Relaxed surfaces of Ni5Zn3Ga2 (C2/m)

Miller indices refer to the conventional cell with roughly a = 7.5 Å, b = 3.8 Å, c = 8.3 Å, beta = 98.2°. A slab's termination, or an adsorbate's site, needn't be the most stable one. Unless it was free, the lattice is the bulk crystal's, which may come from another functional.

A (31-1) slab (10 Ga, 25 Ni and 15 Zn atoms), relaxed in r2SCAN:
50
Lattice="6.8352 0 0 3.0193 8.2859 0 0 0 22.2604" pbc="T T F"
Zn 4.555 3.661 6.816
Zn 7.103 6.99 6.832
Zn 1.986 0.33 6.851
Ga 6.689 1.993 6.867
Ga 2.417 5.32 6.85
Ni 4.354 1.189 7.137
Ni 2.183 2.849 7.13
Ni 6.921 4.47 7.125
Ni 4.746 6.126 7.133
Ni 9.466 7.793 7.1
Ni 1.077 1.402 9.049
Ni 5.772 3.028 9.042
Ni 3.647 4.686 9.043
Ni 8.344 6.335 9.022
Ni 6.218 8.003 9.008
Zn 5.572 0.533 9.107
Ga 3.44 2.219 9.085
Zn 8.139 3.884 9.113
Ga 6.009 5.537 9.074
Zn 3.871 7.23 9.088
Ni 0 0 11.13
Zn 2.362 0.789 11.138
Ni 4.709 1.685 11.14
Ga 7.065 2.48 11.143
Ni 2.579 3.296 11.128
Zn 4.927 4.143 11.13
Ni 7.275 4.99 11.132
Ga 2.79 5.806 11.117
Ni 5.145 6.601 11.121
Zn 7.493 7.497 11.122
Zn 1.715 4.402 13.147
Zn 5.983 1.056 13.172
Ni 1.51 1.951 13.238
Ga 3.846 2.749 13.186
Ni 6.207 3.599 13.218
Ni 4.082 5.258 13.218
Ga 6.414 6.067 13.176
Ni 8.778 6.884 13.211
Zn 4.282 7.752 13.154
Ni 3.637 0.283 13.252
Ni 5.109 2.159 15.128
Ni 2.934 3.816 15.135
Ni 7.671 5.437 15.131
Ni 5.5 7.096 15.124
Ni 0.389 0.492 15.16
Zn 2.751 1.295 15.429
Ga 7.438 2.966 15.41
Zn 5.299 4.625 15.445
Ga 3.165 6.293 15.394
Zn 7.869 7.956 15.41

A (31-1) slab with H added as an adsorbate (10 Ga, 1 H, 25 Ni and 15 Zn atoms), relaxed in r2SCAN with the first 30 atoms held:
51
Lattice="6.8352 0 0 3.0193 8.2859 0 0 0 22.2604" pbc="T T F"
Zn 1.986 0.33 5.601
Ga 6.689 1.993 5.617
Zn 4.555 3.661 5.566
Ga 2.417 5.32 5.6
Zn 7.103 6.99 5.582
Ni 4.354 1.189 5.887
Ni 2.183 2.849 5.88
Ni 6.921 4.47 5.875
Ni 4.746 6.126 5.883
Ni 9.466 7.793 5.85
Ni 1.077 1.402 7.799
Ga 3.44 2.219 7.835
Ni 5.772 3.028 7.792
Ni 3.647 4.686 7.793
Ga 6.009 5.537 7.824
Ni 8.344 6.335 7.772
Zn 3.871 7.23 7.838
Ni 6.218 8.003 7.758
Zn 5.572 0.533 7.857
Zn 8.139 3.884 7.863
Ni 0 0 9.88
Zn 2.362 0.789 9.888
Ni 4.709 1.685 9.89
Ga 7.065 2.48 9.893
Ni 2.579 3.296 9.878
Zn 4.927 4.143 9.88
Ni 7.275 4.99 9.882
Ga 2.79 5.806 9.867
Ni 5.145 6.601 9.871
Zn 7.493 7.497 9.872
Zn 5.997 1.062 11.918
Ga 3.845 2.755 11.932
Zn 1.708 4.417 11.907
Ga 6.421 6.078 11.912
Zn 4.301 7.748 11.914
Ni 3.649 0.288 11.997
Ni 1.519 1.958 11.976
Ni 6.207 3.613 11.968
Ni 4.096 5.26 11.965
Ni 8.779 6.888 11.955
Ni 0.4 0.471 13.907
Ni 5.104 2.15 13.869
Ni 2.909 3.815 13.884
Ni 7.633 5.446 13.928
Ni 5.52 7.063 13.919
Ga 7.433 2.939 14.139
Ga 3.149 6.282 14.125
Zn 7.887 7.977 14.143
Zn 2.749 1.288 14.167
Zn 5.256 4.576 14.19
H 6.459 6.109 14.881

A (31-1) slab with H added as an adsorbate (10 Ga, 1 H, 25 Ni and 15 Zn atoms), relaxed in r2SCAN with the first 30 atoms held:
51
Lattice="6.8352 0 0 3.0193 8.2859 0 0 0 22.2604" pbc="T T F"
Zn 1.986 0.33 5.601
Ga 6.689 1.993 5.617
Zn 4.555 3.661 5.566
Ga 2.417 5.32 5.6
Zn 7.103 6.99 5.582
Ni 4.354 1.189 5.887
Ni 2.183 2.849 5.88
Ni 6.921 4.47 5.875
Ni 4.746 6.126 5.883
Ni 9.466 7.793 5.85
Ni 1.077 1.402 7.799
Ga 3.44 2.219 7.835
Ni 5.772 3.028 7.792
Ni 3.647 4.686 7.793
Ga 6.009 5.537 7.824
Ni 8.344 6.335 7.772
Zn 3.871 7.23 7.838
Ni 6.218 8.003 7.758
Zn 5.572 0.533 7.857
Zn 8.139 3.884 7.863
Ni 0 0 9.88
Zn 2.362 0.789 9.888
Ni 4.709 1.685 9.89
Ga 7.065 2.48 9.893
Ni 2.579 3.296 9.878
Zn 4.927 4.143 9.88
Ni 7.275 4.99 9.882
Ga 2.79 5.806 9.867
Ni 5.145 6.601 9.871
Zn 7.493 7.497 9.872
Zn 6.005 1.057 11.932
Ga 3.859 2.752 11.93
Zn 1.715 4.411 11.891
Ga 6.416 6.083 11.935
Zn 4.294 7.761 11.899
Ni 3.647 0.286 11.983
Ni 1.525 1.957 11.979
Ni 6.21 3.603 11.959
Ni 4.092 5.268 11.976
Ni 8.793 6.896 11.967
Ni 5.066 2.078 13.877
Ni 2.873 3.721 13.878
Ni 7.59 5.367 13.883
Ni 5.396 7.027 13.92
Ni 0.35 0.38 13.965
Ga 7.378 2.893 14.138
Ga 3.064 6.153 14.11
Zn 7.81 7.881 14.144
Zn 2.726 1.249 14.159
Zn 5.238 4.538 14.19
H 4.622 8.124 14.892

A (31-1) slab with CH3 added as an adsorbate (1 C, 10 Ga, 3 H, 25 Ni and 15 Zn atoms), relaxed in r2SCAN with the first 30 atoms held:
54
Lattice="6.8352 0 0 3.0193 8.2859 0 0 0 22.2604" pbc="T T F"
Zn 1.986 0.33 5.601
Ga 6.689 1.993 5.617
Zn 4.555 3.661 5.566
Ga 2.417 5.32 5.6
Zn 7.103 6.99 5.582
Ni 4.354 1.189 5.887
Ni 2.183 2.849 5.88
Ni 6.921 4.47 5.875
Ni 4.746 6.126 5.883
Ni 9.466 7.793 5.85
Ni 1.077 1.402 7.799
Ga 3.44 2.219 7.835
Ni 5.772 3.028 7.792
Ni 3.647 4.686 7.793
Ga 6.009 5.537 7.824
Ni 8.344 6.335 7.772
Zn 3.871 7.23 7.838
Ni 6.218 8.003 7.758
Zn 5.572 0.533 7.857
Zn 8.139 3.884 7.863
Ni 0 0 9.88
Zn 2.362 0.789 9.888
Ni 4.709 1.685 9.89
Ga 7.065 2.48 9.893
Ni 2.579 3.296 9.878
Zn 4.927 4.143 9.88
Ni 7.275 4.99 9.882
Ga 2.79 5.806 9.867
Ni 5.145 6.601 9.871
Zn 7.493 7.497 9.872
Zn 6.009 1.063 11.911
Ga 3.843 2.756 11.925
Zn 1.691 4.43 11.931
Ni 4.093 5.253 11.949
Ga 6.421 6.082 11.934
Ni 8.778 6.885 11.937
Zn 4.32 7.741 11.936
Ni 3.65 0.292 11.991
Ni 1.525 1.96 11.963
Ni 6.202 3.611 11.952
Ni 0.434 0.498 13.909
Ni 5.126 2.182 13.859
Ni 2.926 3.832 13.881
Ni 7.622 5.512 13.986
Ni 5.586 7.085 13.984
Ga 7.456 2.95 14.101
Ga 3.158 6.304 14.063
Zn 7.944 8.041 14.076
Zn 2.78 1.321 14.151
Zn 5.263 4.591 14.15
C 6.32 5.955 15.663
H 7.348 5.868 16.048
H 5.942 6.931 16.015
H 5.735 5.201 16.209

A (31-1) slab with CH3 added as an adsorbate (1 C, 10 Ga, 3 H, 25 Ni and 15 Zn atoms), relaxed in r2SCAN with the first 30 atoms held:
54
Lattice="6.8352 0 0 3.0193 8.2859 0 0 0 22.2604" pbc="T T F"
Zn 1.986 0.33 5.601
Ga 6.689 1.993 5.617
Zn 4.555 3.661 5.566
Ga 2.417 5.32 5.6
Zn 7.103 6.99 5.582
Ni 4.354 1.189 5.887
Ni 2.183 2.849 5.88
Ni 6.921 4.47 5.875
Ni 4.746 6.126 5.883
Ni 9.466 7.793 5.85
Ni 1.077 1.402 7.799
Ga 3.44 2.219 7.835
Ni 5.772 3.028 7.792
Ni 3.647 4.686 7.793
Ga 6.009 5.537 7.824
Ni 8.344 6.335 7.772
Zn 3.871 7.23 7.838
Ni 6.218 8.003 7.758
Zn 5.572 0.533 7.857
Zn 8.139 3.884 7.863
Ni 0 0 9.88
Zn 2.362 0.789 9.888
Ni 4.709 1.685 9.89
Ga 7.065 2.48 9.893
Ni 2.579 3.296 9.878
Zn 4.927 4.143 9.88
Ni 7.275 4.99 9.882
Ga 2.79 5.806 9.867
Ni 5.145 6.601 9.871
Zn 7.493 7.497 9.872
Zn 5.999 1.075 11.945
Zn 1.746 4.415 11.882
Ni 4.101 5.275 11.947
Ga 6.414 6.079 11.912
Ni 8.779 6.897 11.944
Zn 4.264 7.786 11.94
Ni 3.65 0.286 11.97
Ni 1.528 1.958 11.958
Ga 3.894 2.746 11.97
Ni 6.221 3.61 11.97
Ni 2.999 3.847 13.881
Ni 7.709 5.489 13.862
Ni 5.511 7.126 13.867
Ni 0.364 0.585 14.029
Ni 5.209 2.172 13.993
Zn 2.755 1.322 14.098
Ga 7.535 3.076 14.053
Ga 3.202 6.299 14.092
Zn 7.85 7.942 14.1
Zn 5.345 4.67 14.171
C 5.865 0.993 15.672
H 5.492 1.966 16.039
H 6.89 0.89 16.069
H 5.267 0.234 16.194

A (31-1) slab with CH3 added as an adsorbate (1 C, 10 Ga, 3 H, 25 Ni and 15 Zn atoms), relaxed in r2SCAN with the first 30 atoms held:
54
Lattice="6.8352 0 0 3.0193 8.2859 0 0 0 22.2604" pbc="T T F"
Zn 1.986 0.33 5.601
Ga 6.689 1.993 5.617
Zn 4.555 3.661 5.566
Ga 2.417 5.32 5.6
Zn 7.103 6.99 5.582
Ni 4.354 1.189 5.887
Ni 2.183 2.849 5.88
Ni 6.921 4.47 5.875
Ni 4.746 6.126 5.883
Ni 9.466 7.793 5.85
Ni 1.077 1.402 7.799
Ga 3.44 2.219 7.835
Ni 5.772 3.028 7.792
Ni 3.647 4.686 7.793
Ga 6.009 5.537 7.824
Ni 8.344 6.335 7.772
Zn 3.871 7.23 7.838
Ni 6.218 8.003 7.758
Zn 5.572 0.533 7.857
Zn 8.139 3.884 7.863
Ni 0 0 9.88
Zn 2.362 0.789 9.888
Ni 4.709 1.685 9.89
Ga 7.065 2.48 9.893
Ni 2.579 3.296 9.878
Zn 4.927 4.143 9.88
Ni 7.275 4.99 9.882
Ga 2.79 5.806 9.867
Ni 5.145 6.601 9.871
Zn 7.493 7.497 9.872
Ga 3.864 2.771 11.944
Ni 6.218 3.606 11.946
Zn 1.762 4.405 11.932
Ga 6.451 6.082 11.913
Ni 8.801 6.908 11.936
Zn 4.286 7.767 11.893
Ni 3.642 0.304 11.978
Zn 5.971 1.097 11.958
Ni 1.534 1.959 11.969
Ni 4.106 5.272 11.969
Ni 0.412 0.535 13.906
Ni 7.745 5.476 13.883
Ni 5.537 7.147 13.85
Ni 5.071 2.264 13.983
Ni 3.045 3.838 13.994
Zn 2.745 1.287 14.127
Ga 7.45 3.004 14.079
Zn 5.401 4.738 14.11
Ga 3.213 6.347 14.118
Zn 7.908 7.973 14.096
C 3.795 2.642 15.666
H 3.402 3.615 16.013
H 4.814 2.557 16.074
H 3.203 1.887 16.201

A (113) slab (10 Ga, 25 Ni and 15 Zn atoms), relaxed in r2SCAN:
50
Lattice="4.1966 0 0 -0.0075 13.4944 0 0 0 22.2987" pbc="T T F"
Zn 3.22 1.342 6.836
Zn 3.213 9.432 6.835
Ga 3.208 4.045 6.869
Zn 3.204 6.762 6.895
Ga 3.214 12.137 6.88
Ni 1.118 2.717 7.147
Ni 1.102 5.342 7.121
Ni 1.114 10.815 7.144
Ni 1.112 13.469 7.147
Ni 1.107 8.119 7.158
Ni 3.466 2.679 9.032
Ni 3.479 5.397 9.048
Ni 3.473 0 9.063
Ga 1.392 1.353 9.098
Zn 1.396 4.063 9.144
Zn 1.401 6.713 9.08
Ni 3.475 8.102 9.061
Ga 1.398 9.451 9.104
Ni 3.467 10.794 9.064
Zn 1.388 12.139 9.127
Ni 1.734 2.697 11.149
Zn 3.831 4.024 11.121
Ga 3.836 6.737 11.136
Ni 1.728 8.094 11.129
Zn 3.829 9.444 11.149
Ni 1.722 13.487 11.13
Zn 3.834 1.371 11.178
Ni 1.739 5.402 11.169
Ni 1.732 10.795 11.17
Ga 3.822 12.152 11.163
Zn 2.072 1.331 13.155
Ga 2.076 4.042 13.201
Ni 4.191 5.395 13.236
Zn 2.073 6.75 13.172
Ni 4.19 8.095 13.234
Ga 2.063 9.438 13.194
Ni 4.182 10.787 13.238
Zn 2.06 12.176 13.218
Ni 0.003 2.715 13.266
Ni 4.178 13.492 13.25
Ni 2.353 10.77 15.141
Ni 2.366 0.052 15.178
Ni 2.351 2.677 15.151
Ni 2.349 5.42 15.152
Ni 2.347 8.074 15.154
Ga 0.26 1.35 15.429
Ga 0.246 6.752 15.419
Zn 0.256 12.127 15.404
Zn 0.248 4.052 15.463
Zn 0.248 9.457 15.464

A (113) slab with H added as an adsorbate (20 Ga, 1 H, 50 Ni and 30 Zn atoms), relaxed in r2SCAN with the first 60 atoms held:
101
Lattice="8.3932 0 0 -0.0075 13.4944 0 0 0 22.2987" pbc="T T F"
Zn 3.22 1.342 5.586
Zn 7.417 1.342 5.586
Ga 3.208 4.045 5.619
Ga 7.405 4.045 5.619
Zn 3.204 6.762 5.645
Zn 7.401 6.762 5.645
Zn 3.213 9.432 5.585
Zn 7.409 9.432 5.585
Ga 3.214 12.137 5.63
Ga 7.411 12.137 5.63
Ni 1.118 2.717 5.897
Ni 5.314 2.717 5.897
Ni 1.102 5.342 5.871
Ni 5.298 5.342 5.871
Ni 1.107 8.119 5.908
Ni 5.304 8.119 5.908
Ni 1.114 10.815 5.894
Ni 5.31 10.815 5.894
Ni 1.112 13.469 5.897
Ni 5.308 13.469 5.897
Ni 3.473 0 7.813
Ni 7.67 0 7.813
Ga 1.392 1.353 7.848
Ga 5.589 1.353 7.848
Ni 3.466 2.679 7.782
Ni 7.662 2.679 7.782
Ni 3.479 5.397 7.798
Ni 7.676 5.397 7.798
Zn 1.401 6.713 7.83
Zn 5.597 6.713 7.83
Ni 3.475 8.102 7.811
Ni 7.672 8.102 7.811
Ni 3.467 10.794 7.814
Ni 7.664 10.794 7.814
Zn 1.396 4.063 7.894
Zn 5.593 4.063 7.894
Ga 1.398 9.451 7.854
Ga 5.594 9.451 7.854
Zn 1.388 12.139 7.877
Zn 5.584 12.139 7.877
Zn 3.834 1.371 9.928
Zn 8.031 1.371 9.928
Ni 1.734 2.697 9.899
Ni 5.931 2.697 9.899
Zn 3.831 4.024 9.871
Zn 8.027 4.024 9.871
Ni 1.739 5.402 9.919
Ni 5.936 5.402 9.919
Ga 3.836 6.737 9.886
Ga 8.032 6.737 9.886
Ni 1.728 8.094 9.879
Ni 5.925 8.094 9.879
Zn 3.829 9.444 9.899
Zn 8.025 9.444 9.899
Ni 1.732 10.795 9.92
Ni 5.929 10.795 9.92
Ga 3.822 12.152 9.913
Ga 8.018 12.152 9.913
Ni 1.722 13.487 9.88
Ni 5.918 13.487 9.88
Zn 2.076 1.318 11.917
Zn 6.271 1.335 11.902
Ga 6.274 4.045 11.949
Zn 6.272 6.749 11.921
Zn 2.073 6.754 11.92
Ga 6.261 9.434 11.94
Ni 0.006 2.719 12.011
Ni 4.201 2.72 12.013
Ga 2.078 4.04 11.951
Ni -0.002 5.396 11.984
Ni 4.192 5.396 11.983
Ni -0.002 8.094 11.978
Ni 4.191 8.09 11.977
Ga 2.068 9.453 11.961
Ni 4.185 10.788 11.991
Ni 8.385 10.788 11.991
Zn 2.066 12.178 11.96
Zn 6.26 12.174 11.968
Ni 4.185 13.492 12
Ni 8.38 13.491 12.002
Ni 6.552 0.058 13.926
Ni 2.345 2.661 13.902
Ni 6.538 2.686 13.898
Ni 2.344 5.422 13.898
Ni 6.541 5.417 13.903
Ni 2.342 8.085 13.904
Ni 6.536 8.073 13.901
Ni 2.34 10.819 13.942
Ni 6.538 10.759 13.888
Ni 2.351 0.017 13.981
Ga 0.24 1.364 14.173
Ga 4.45 1.355 14.179
Zn 0.245 4.055 14.216
Zn 4.436 4.055 14.215
Ga 0.24 6.751 14.168
Ga 4.439 6.751 14.167
Zn 0.237 9.448 14.211
Zn 4.434 9.454 14.214
Zn 0.192 12.127 14.158
Zn 4.48 12.129 14.152
H 2.135 12.154 14.895

A (113) slab with CH3 added as an adsorbate (1 C, 20 Ga, 3 H, 50 Ni and 30 Zn atoms), relaxed in r2SCAN with the first 60 atoms held:
104
Lattice="8.3932 0 0 -0.0075 13.4944 0 0 0 22.2987" pbc="T T F"
Zn 3.22 1.342 5.586
Zn 7.417 1.342 5.586
Ga 3.208 4.045 5.619
Ga 7.405 4.045 5.619
Zn 3.204 6.762 5.645
Zn 7.401 6.762 5.645
Zn 3.213 9.432 5.585
Zn 7.409 9.432 5.585
Ga 3.214 12.137 5.63
Ga 7.411 12.137 5.63
Ni 1.118 2.717 5.897
Ni 5.314 2.717 5.897
Ni 1.102 5.342 5.871
Ni 5.298 5.342 5.871
Ni 1.107 8.119 5.908
Ni 5.304 8.119 5.908
Ni 1.114 10.815 5.894
Ni 5.31 10.815 5.894
Ni 1.112 13.469 5.897
Ni 5.308 13.469 5.897
Ni 3.473 0 7.813
Ni 7.67 0 7.813
Ga 1.392 1.353 7.848
Ga 5.589 1.353 7.848
Ni 3.466 2.679 7.782
Ni 7.662 2.679 7.782
Ni 3.479 5.397 7.798
Ni 7.676 5.397 7.798
Zn 1.401 6.713 7.83
Zn 5.597 6.713 7.83
Ni 3.475 8.102 7.811
Ni 7.672 8.102 7.811
Ni 3.467 10.794 7.814
Ni 7.664 10.794 7.814
Zn 1.396 4.063 7.894
Zn 5.593 4.063 7.894
Ga 1.398 9.451 7.854
Ga 5.594 9.451 7.854
Zn 1.388 12.139 7.877
Zn 5.584 12.139 7.877
Zn 3.834 1.371 9.928
Zn 8.031 1.371 9.928
Ni 1.734 2.697 9.899
Ni 5.931 2.697 9.899
Zn 3.831 4.024 9.871
Zn 8.027 4.024 9.871
Ni 1.739 5.402 9.919
Ni 5.936 5.402 9.919
Ga 3.836 6.737 9.886
Ga 8.032 6.737 9.886
Ni 1.728 8.094 9.879
Ni 5.925 8.094 9.879
Zn 3.829 9.444 9.899
Zn 8.025 9.444 9.899
Ni 1.732 10.795 9.92
Ni 5.929 10.795 9.92
Ga 3.822 12.152 9.913
Ga 8.018 12.152 9.913
Ni 1.722 13.487 9.88
Ni 5.918 13.487 9.88
Zn 2.081 1.302 11.945
Zn 6.27 1.345 11.894
Ga 2.08 4.039 11.948
Ga 6.275 4.048 11.947
Zn 6.274 6.748 11.922
Zn 2.075 6.754 11.918
Ga 6.26 9.422 11.929
Ni 4.192 0.005 12.001
Ni 8.38 0.001 11.987
Ni 0.012 2.723 11.998
Ni 4.2 2.725 12.009
Ni 0.002 5.396 11.98
Ni 4.193 5.395 11.981
Ni 0.006 8.093 11.968
Ni 4.188 8.085 11.973
Ga 2.076 9.471 11.997
Ni 4.184 10.782 11.993
Ni 8.381 10.784 11.977
Zn 2.069 12.176 11.991
Zn 6.263 12.173 11.964
Ni 6.575 0.083 13.913
Ni 2.358 2.676 13.906
Ni 6.545 2.699 13.895
Ni 2.355 5.418 13.899
Ni 6.551 5.415 13.902
Ni 2.355 8.06 13.908
Ni 6.548 8.068 13.902
Ni 6.561 10.729 13.873
Ni 2.376 10.861 14.017
Ga 0.252 1.387 14.135
Zn 0.185 12.129 14.113
Zn 4.558 12.13 14.09
Ni 2.379 13.47 14.051
Ga 4.465 1.367 14.161
Zn 0.254 4.06 14.217
Zn 4.448 4.06 14.22
Ga 0.248 6.741 14.17
Ga 4.454 6.744 14.17
Zn 0.252 9.426 14.169
Zn 4.449 9.442 14.194
C 1.902 12.135 15.675
H 2.444 11.237 16.031
H 2.466 13 16.069
H 0.947 12.136 16.216

A (113) slab with CH3 added as an adsorbate (1 C, 20 Ga, 3 H, 50 Ni and 30 Zn atoms), relaxed in r2SCAN with the first 60 atoms held:
104
Lattice="8.3932 0 0 -0.0075 13.4944 0 0 0 22.2987" pbc="T T F"
Zn 3.22 1.342 5.586
Zn 7.417 1.342 5.586
Ga 3.208 4.045 5.619
Ga 7.405 4.045 5.619
Zn 3.204 6.762 5.645
Zn 7.401 6.762 5.645
Zn 3.213 9.432 5.585
Zn 7.409 9.432 5.585
Ga 3.214 12.137 5.63
Ga 7.411 12.137 5.63
Ni 1.118 2.717 5.897
Ni 5.314 2.717 5.897
Ni 1.102 5.342 5.871
Ni 5.298 5.342 5.871
Ni 1.107 8.119 5.908
Ni 5.304 8.119 5.908
Ni 1.114 10.815 5.894
Ni 5.31 10.815 5.894
Ni 1.112 13.469 5.897
Ni 5.308 13.469 5.897
Ni 3.473 0 7.813
Ni 7.67 0 7.813
Ga 1.392 1.353 7.848
Ga 5.589 1.353 7.848
Ni 3.466 2.679 7.782
Ni 7.662 2.679 7.782
Ni 3.479 5.397 7.798
Ni 7.676 5.397 7.798
Zn 1.401 6.713 7.83
Zn 5.597 6.713 7.83
Ni 3.475 8.102 7.811
Ni 7.672 8.102 7.811
Ni 3.467 10.794 7.814
Ni 7.664 10.794 7.814
Zn 1.396 4.063 7.894
Zn 5.593 4.063 7.894
Ga 1.398 9.451 7.854
Ga 5.594 9.451 7.854
Zn 1.388 12.139 7.877
Zn 5.584 12.139 7.877
Zn 3.834 1.371 9.928
Zn 8.031 1.371 9.928
Ni 1.734 2.697 9.899
Ni 5.931 2.697 9.899
Zn 3.831 4.024 9.871
Zn 8.027 4.024 9.871
Ni 1.739 5.402 9.919
Ni 5.936 5.402 9.919
Ga 3.836 6.737 9.886
Ga 8.032 6.737 9.886
Ni 1.728 8.094 9.879
Ni 5.925 8.094 9.879
Zn 3.829 9.444 9.899
Zn 8.025 9.444 9.899
Ni 1.732 10.795 9.92
Ni 5.929 10.795 9.92
Ga 3.822 12.152 9.913
Ga 8.018 12.152 9.913
Ni 1.722 13.487 9.88
Ni 5.918 13.487 9.88
Zn 2.08 1.329 11.901
Zn 6.279 1.333 11.904
Ga 6.281 4.034 11.946
Zn 6.278 6.735 11.914
Ga 6.272 9.439 11.936
Ni 0.008 0 11.982
Ni 4.191 0.006 11.992
Ni 0.016 2.715 12.011
Ni 4.208 2.713 12.012
Ga 2.085 4.043 11.951
Ni 0.01 5.386 11.965
Ni 4.198 5.384 11.975
Zn 2.089 6.775 11.963
Ni 0.004 8.095 11.975
Ni 4.202 8.09 11.992
Ga 2.08 9.44 11.96
Ni -0.003 10.785 11.978
Ni 4.192 10.789 11.995
Zn 2.079 12.145 12.017
Zn 6.264 12.189 11.952
Ni 2.392 0.07 13.932
Ni 6.586 0.053 13.923
Ni 2.374 2.678 13.899
Ni 6.57 2.68 13.901
Ni 2.376 5.414 13.912
Ni 6.564 5.391 13.897
Ni 6.58 8.042 13.89
Ni 6.583 10.812 13.871
Ni 2.393 8.134 14.015
Ni 2.402 10.692 14.005
Ga 0.256 6.71 14.123
Zn 4.573 9.455 14.142
Zn 4.478 12.143 14.136
Zn 0.276 12.157 14.113
Ga 0.276 1.359 14.18
Ga 4.486 1.356 14.182
Zn 0.273 4.04 14.22
Zn 4.465 4.04 14.222
Ga 4.478 6.727 14.152
Zn 0.199 9.454 14.165
C 1.93 9.461 15.682
H 2.456 10.369 16.032
H 2.495 8.607 16.086
H 0.971 9.455 16.218
